Relaxed structures: Fm-3m NaF(100) on P4/nmm SrHCl(001)

8 cells of NaF(100) on 5 of SrHCl(001), with [010] along [120]; the film is strained by +0.5% and +0.5% in the plane and +0.1% along its normal. The learned potential PET-MAD placed the film on the substrate, for up to three pairs of terminations. DFT then relaxed up to 6 Å on each side of the interface, with the rest of the substrate held and the rest of the film rigid, and the same atoms of each slab alone.

The interface (30 Cl, 64 F, 30 H, 64 Na and 30 Sr atoms), relaxed in r2SCAN+rVV10:
218
Lattice="4.0846 8.1691 0 -8.1691 4.0846 0 0 0 51.2" pbc="T T F"
Cl -6.124 4.09 6.786
Cl -2.04 4.09 6.786
Cl 2.045 4.09 6.786
Cl -2.04 8.174 6.786
Cl 2.045 8.174 6.786
Sr -4.081 2.046 7.9
Sr 0.003 2.046 7.9
Sr -4.081 6.13 7.9
Sr 0.003 6.13 7.9
Sr -4.081 10.215 7.9
H 0.001 0.001 9.304
H -2.044 2.044 9.303
H -4.084 4.086 9.304
H 0.001 4.086 9.304
H -6.129 6.129 9.303
H -2.044 6.129 9.303
H 2.04 6.129 9.303
H -4.084 8.17 9.304
H 0.001 8.17 9.304
H -2.044 10.213 9.303
Sr -6.128 4.087 10.699
Sr -2.043 4.087 10.699
Sr 2.041 4.087 10.699
Sr -2.043 8.171 10.699
Sr 2.041 8.171 10.699
Cl -4.085 2.042 11.751
Cl 0 2.042 11.751
Cl -4.085 6.127 11.751
Cl 0 6.127 11.751
Cl -4.085 10.211 11.751
Cl -6.127 4.085 13.807
Cl -2.042 4.085 13.807
Cl 2.042 4.085 13.807
Cl -2.042 8.169 13.807
Cl 2.042 8.169 13.807
Sr -4.085 2.042 14.841
Sr 0 2.042 14.841
Sr -4.085 6.127 14.841
Sr 0 6.127 14.841
Sr -4.085 10.211 14.841
H 0 0 16.25
H -2.042 2.042 16.25
H -4.085 4.085 16.25
H 0 4.085 16.25
H -6.127 6.127 16.25
H -2.042 6.127 16.25
H 2.042 6.127 16.25
H -4.085 8.169 16.25
H 0 8.169 16.25
H -2.042 10.211 16.25
Sr -6.127 4.085 17.658
Sr -2.042 4.085 17.658
Sr 2.042 4.085 17.658
Sr -2.042 8.169 17.658
Sr 2.042 8.169 17.658
Cl -4.085 2.042 18.693
Cl 0 2.042 18.693
Cl -4.085 6.127 18.693
Cl 0 6.127 18.693
Cl -4.085 10.211 18.693
Cl -6.127 4.085 20.749
Cl -2.042 4.085 20.749
Cl 2.042 4.085 20.749
Cl -2.042 8.169 20.749
Cl 2.042 8.169 20.749
Sr -0.024 2.027 21.787
Sr -4.085 6.127 21.751
Sr 0.022 6.141 21.788
Sr -4.101 10.234 21.787
Sr 0.014 10.188 21.788
H -4.094 4.081 23.146
H -0.001 4.082 23.141
H -6.132 6.133 23.147
H -2.041 6.119 23.144
H -4.08 8.171 23.145
H -2.045 10.211 23.14
H -2.052 2.01 23.219
H 2.047 6.155 23.219
H 0.028 8.16 23.219
H 4.052 8.175 23.219
Sr -6.143 4.093 24.506
Sr -2.053 4.069 24.506
Sr -6.119 8.181 24.51
Sr -2.032 8.158 24.507
Sr 2.037 8.165 24.859
Cl 0.033 2.12 25.624
Cl -0.041 6.041 25.616
Cl -4.082 6.127 25.591
Cl -4.008 10.173 25.618
Cl -0.088 10.246 25.621
F 2.011 8.146 27.517
Na -1.007 2.014 28.3
Na 0.919 6.085 28.297
Na -0.046 9.212 28.298
Na -4.119 11.137 28.296
F -3.027 3.063 28.449
F -7.154 4.987 28.439
F -1.103 7.191 28.437
F -5.231 9.115 28.425
Na -5.093 4.03 28.491
F -0.049 4.052 28.453
Na -2.08 5.127 28.489
Na -6.186 7.052 28.479
Na -3.167 8.137 28.479
F -2.084 10.169 28.454
F -4.135 6.085 28.62
F -1.07 1.957 30.656
Na -3.084 3.036 30.706
Na -0.051 4.047 30.699
Na -7.188 5.041 30.701
F 0.973 6.139 30.651
Na -1.08 7.141 30.7
Na -5.184 9.142 30.694
F 0 9.153 30.656
Na -2.091 10.172 30.699
F -4.183 11.194 30.651
F -5.144 4.025 30.76
F -2.071 5.082 30.759
Na -4.137 6.088 30.799
F -6.198 7.099 30.754
Na 1.993 8.133 30.774
F -3.127 8.152 30.754
Na -1.065 2.007 32.991
F -3.103 3.02 33
Na -5.154 4.041 33.015
F -0.052 4.048 32.997
F -7.207 5.057 32.998
Na -2.089 5.073 33.015
F -4.137 6.09 33.038
Na 0.961 6.088 32.988
Na -6.185 7.107 33.012
F -1.066 7.123 32.998
Na -3.12 8.137 33.012
F 1.991 8.132 33.009
F -5.17 9.16 32.996
Na -0.053 9.162 32.99
F -2.094 10.174 32.998
Na -4.135 11.187 32.988
F -1.074 2.005 35.29
Na -3.117 3.026 35.29
F -5.159 4.048 35.29
Na -0.053 4.048 35.29
Na -7.201 5.069 35.29
F -2.095 5.069 35.29
Na -4.138 6.09 35.29
F 0.968 6.09 35.29
F -6.18 7.111 35.29
Na -1.074 7.111 35.29
F -3.117 8.132 35.29
Na 1.989 8.132 35.29
Na -5.159 9.153 35.29
F -0.053 9.153 35.29
Na -2.095 10.174 35.29
F -4.138 11.196 35.29
Na -1.074 2.005 37.565
F -3.117 3.026 37.565
Na -5.159 4.048 37.565
F -0.053 4.048 37.565
F -7.201 5.069 37.565
Na -2.095 5.069 37.565
F -4.138 6.09 37.565
Na 0.968 6.09 37.565
Na -6.18 7.111 37.565
F -1.074 7.111 37.565
Na -3.117 8.132 37.565
F 1.989 8.132 37.565
F -5.159 9.153 37.565
Na -0.053 9.153 37.565
F -2.095 10.174 37.565
Na -4.138 11.196 37.565
F -1.074 2.005 39.84
Na -3.117 3.026 39.84
F -5.159 4.048 39.84
Na -0.053 4.048 39.84
Na -7.201 5.069 39.84
F -2.095 5.069 39.84
Na -4.138 6.09 39.84
F 0.968 6.09 39.84
F -6.18 7.111 39.84
Na -1.074 7.111 39.84
F -3.117 8.132 39.84
Na 1.989 8.132 39.84
Na -5.159 9.153 39.84
F -0.053 9.153 39.84
Na -2.095 10.174 39.84
F -4.138 11.196 39.84
Na -1.068 2.009 42.131
F -3.11 3.031 42.126
Na -5.153 4.051 42.131
F -0.046 4.052 42.126
F -7.194 5.073 42.126
Na -2.089 5.072 42.131
F -4.131 6.094 42.126
Na 0.974 6.093 42.131
Na -6.174 7.114 42.131
F -1.068 7.115 42.126
Na -3.11 8.136 42.131
F 1.996 8.136 42.126
F -5.152 9.158 42.126
Na -0.047 9.157 42.131
F -2.089 10.179 42.126
Na -4.132 11.199 42.131
F -1.073 2.005 44.438
Na -3.116 3.025 44.403
F -5.157 4.048 44.438
Na -0.052 4.046 44.403
Na -7.2 5.067 44.403
F -2.094 5.069 44.438
Na -4.137 6.088 44.403
F 0.97 6.09 44.438
F -6.178 7.111 44.438
Na -1.073 7.11 44.403
F -3.115 8.132 44.438
Na 1.99 8.131 44.403
Na -5.158 9.152 44.403
F -0.051 9.153 44.438
Na -2.095 10.173 44.403
F -4.136 11.195 44.438

The strained slab of Fm-3m NaF(100) alone (64 F and 64 Na atoms), relaxed in r2SCAN+rVV10:
128
Lattice="4.0846 8.1691 0 -8.1691 4.0846 0 0 0 30.24" pbc="T T F"
Na -1.079 2.001 7.135
F -3.12 3.023 7.119
Na -5.163 4.045 7.137
F -0.057 4.045 7.119
F -7.206 5.066 7.119
Na -2.1 5.066 7.136
F -4.142 6.087 7.119
Na 0.965 6.088 7.136
Na -6.184 7.108 7.136
F -1.077 7.108 7.118
Na -3.121 8.129 7.136
F 1.985 8.129 7.121
Na -0.056 9.149 7.135
F -5.163 9.151 7.119
F -2.099 10.171 7.12
Na -4.143 11.193 7.135
F -1.079 2.003 9.416
Na -3.122 3.023 9.411
F -5.164 4.045 9.416
Na -0.058 4.045 9.413
Na -7.207 5.066 9.412
F -2.101 5.067 9.416
Na -4.143 6.087 9.415
F 0.963 6.088 9.416
F -6.185 7.109 9.416
Na -1.079 7.109 9.411
F -3.121 8.13 9.416
Na 1.984 8.13 9.415
Na -5.164 9.151 9.411
F -0.058 9.151 9.416
Na -2.101 10.171 9.413
F -4.142 11.193 9.416
Na -1.08 2.003 11.703
F -3.122 3.025 11.703
Na -5.164 4.045 11.704
F -0.058 4.046 11.703
F -7.206 5.067 11.703
Na -2.101 5.067 11.704
F -4.143 6.088 11.704
Na 0.962 6.087 11.703
Na -6.186 7.109 11.704
F -1.079 7.109 11.702
Na -3.122 8.13 11.704
F 1.984 8.13 11.703
F -5.164 9.152 11.702
Na -0.059 9.151 11.702
F -2.1 10.173 11.703
Na -4.143 11.193 11.702
F -1.08 2.004 13.99
Na -3.122 3.025 13.99
F -5.164 4.046 13.99
Na -0.059 4.046 13.99
Na -7.207 5.067 13.99
F -2.101 5.067 13.99
Na -4.143 6.088 13.99
F 0.962 6.088 13.99
F -6.185 7.11 13.99
Na -1.08 7.11 13.99
F -3.122 8.131 13.99
Na 1.984 8.131 13.99
Na -5.164 9.152 13.99
F -0.059 9.152 13.99
Na -2.101 10.173 13.99
F -4.143 11.194 13.99
Na -1.08 2.004 16.265
F -3.122 3.025 16.265
Na -5.164 4.046 16.265
F -0.059 4.046 16.265
F -7.207 5.067 16.265
Na -2.101 5.067 16.265
F -4.143 6.088 16.265
Na 0.962 6.088 16.265
Na -6.185 7.11 16.265
F -1.08 7.11 16.265
Na -3.122 8.131 16.265
F 1.984 8.131 16.265
F -5.164 9.152 16.265
Na -0.059 9.152 16.265
F -2.101 10.173 16.265
Na -4.143 11.194 16.265
F -1.08 2.004 18.54
Na -3.122 3.025 18.54
F -5.164 4.046 18.54
Na -0.059 4.046 18.54
Na -7.207 5.067 18.54
F -2.101 5.067 18.54
Na -4.143 6.088 18.54
F 0.962 6.088 18.54
F -6.185 7.11 18.54
Na -1.08 7.11 18.54
F -3.122 8.131 18.54
Na 1.984 8.131 18.54
Na -5.164 9.152 18.54
F -0.059 9.152 18.54
Na -2.101 10.173 18.54
F -4.143 11.194 18.54
Na -1.074 2.007 20.83
F -3.115 3.029 20.825
Na -5.158 4.05 20.83
F -0.052 4.051 20.825
F -7.2 5.072 20.825
Na -2.095 5.071 20.83
F -4.136 6.093 20.825
Na 0.969 6.092 20.83
Na -6.179 7.113 20.83
F -1.073 7.114 20.825
Na -3.116 8.134 20.83
F 1.99 8.135 20.825
F -5.158 9.156 20.825
Na -0.052 9.155 20.83
F -2.094 10.177 20.825
Na -4.137 11.198 20.83
F -1.078 2.004 23.137
Na -3.121 3.024 23.102
F -5.163 4.046 23.137
Na -0.058 4.045 23.102
Na -7.206 5.066 23.102
F -2.099 5.067 23.137
Na -4.142 6.087 23.102
F 0.964 6.088 23.137
F -6.184 7.11 23.137
Na -1.079 7.108 23.102
F -3.12 8.131 23.137
Na 1.984 8.129 23.102
Na -5.163 9.15 23.102
F -0.057 9.152 23.137
Na -2.1 10.172 23.102
F -4.142 11.194 23.137
